Relaxed structures: Tl2SeCl4Br2

In Tl2SeCl4Br2, every Se atom was replaced by S or Te. Each began in the structure of Tl2SeCl4Br2, and the atoms and the lattice relaxed within its symmetry.

Tl2SeCl4Br2 (I4/mmm), relaxed in LDA (SIESTA):
{"group": "I4/mmm", "cell": {"a": 6.824, "c": 9.857}, "sites": [["Br", "4e", 0, 0, 0.2609], ["Cl", "8h", 0.2489, 0.2489, 0.5], ["Se", "2a", 0, 0, 0], ["Tl", "4d", 0, 0.5, 0.25]]}

Tl2SCl4Br2 (I4/mmm), relaxed in PBEsol (VASP):
{"group": "I4/mmm", "cell": {"a": 6.887, "c": 9.862}, "sites": [["Br", "4e", 0, 0, 0.2514], ["Cl", "8h", 0.237, 0.237, 0], ["S", "2a", 0, 0, 0], ["Tl", "4d", 0, 0.5, 0.25]]}

Tl2SCl4Br2 (I4/mmm), relaxed in r2SCAN (VASP):
{"group": "I4/mmm", "cell": {"a": 7.022, "c": 10.022}, "sites": [["Br", "4e", 0, 0, 0.2495], ["Cl", "8h", 0.2342, 0.2342, 0], ["S", "2a", 0, 0, 0], ["Tl", "4d", 0, 0.5, 0.25]]}

Tl2SCl4Br2 (I4/mmm), relaxed in LDA (SIESTA):
{"group": "I4/mmm", "cell": {"a": 6.753, "c": 9.621}, "sites": [["Br", "4e", 0, 0, 0.2574], ["Cl", "8h", 0.2423, 0.2423, 0], ["S", "2a", 0, 0, 0], ["Tl", "4d", 0, 0.5, 0.25]]}

Tl2TeCl4Br2 (I4/mmm), unstable to distortion according to a learned potential, relaxed in PBEsol (VASP):
{"group": "I4/mmm", "cell": {"a": 7.087, "c": 10.425}, "sites": [["Br", "4e", 0, 0, 0.2588], ["Cl", "8h", 0.2478, 0.2478, 0.5], ["Te", "2a", 0, 0, 0], ["Tl", "4d", 0, 0.5, 0.25]]}

Tl2TeCl4Br2 (I4/mmm), unstable to distortion according to a learned potential, relaxed in r2SCAN (VASP):
{"group": "I4/mmm", "cell": {"a": 7.212, "c": 10.561}, "sites": [["Br", "4e", 0, 0, 0.2566], ["Cl", "8h", 0.2489, 0.2489, 0], ["Te", "2a", 0, 0, 0], ["Tl", "4d", 0, 0.5, 0.25]]}

Tl2TeCl4Br2 (I4/mmm), unstable to distortion according to a learned potential, relaxed in LDA (SIESTA):
{"group": "I4/mmm", "cell": {"a": 6.936, "c": 10.192}, "sites": [["Br", "4e", 0, 0, 0.2644], ["Cl", "8h", 0.2409, 0.2409, 0.5], ["Te", "2a", 0, 0, 0], ["Tl", "4d", 0, 0.5, 0.25]]}

Tl2SCl4Br2 (I4/mmm), held on the lattice of Tl2SeCl4Br2, relaxed in HSE06 (VASP):
{"group": "I4/mmm", "cell": {"a": 7.205, "c": 10.364}, "sites": [["Br", "4e", 0, 0, 0.2394], ["Cl", "8h", 0.2261, 0.2261, 0], ["S", "2a", 0, 0, 0], ["Tl", "4d", 0, 0.5, 0.25]]}

Tl2SCl4Br2 (I4/mmm), held on the lattice of Tl2SeCl4Br2, relaxed in PBEsol (VASP):
{"group": "I4/mmm", "cell": {"a": 6.958, "c": 10.077}, "sites": [["Br", "4e", 0, 0, 0.247], ["Cl", "8h", 0.2349, 0.2349, 0], ["S", "2a", 0, 0, 0], ["Tl", "4d", 0, 0.5, 0.25]]}

Tl2SCl4Br2 (I4/mmm), held on the lattice of Tl2SeCl4Br2, relaxed in r2SCAN (VASP):
{"group": "I4/mmm", "cell": {"a": 7.089, "c": 10.221}, "sites": [["Br", "4e", 0, 0, 0.2456], ["Cl", "8h", 0.2324, 0.2324, 0], ["S", "2a", 0, 0, 0], ["Tl", "4d", 0, 0.5, 0.25]]}

Tl2SCl4Br2 (I4/mmm), held on the lattice of Tl2SeCl4Br2, relaxed in LDA (SIESTA):
{"group": "I4/mmm", "cell": {"a": 6.824, "c": 9.858}, "sites": [["Br", "4e", 0, 0, 0.2527], ["Cl", "8h", 0.2405, 0.2405, 0], ["S", "2a", 0, 0, 0], ["Tl", "4d", 0, 0.5, 0.25]]}
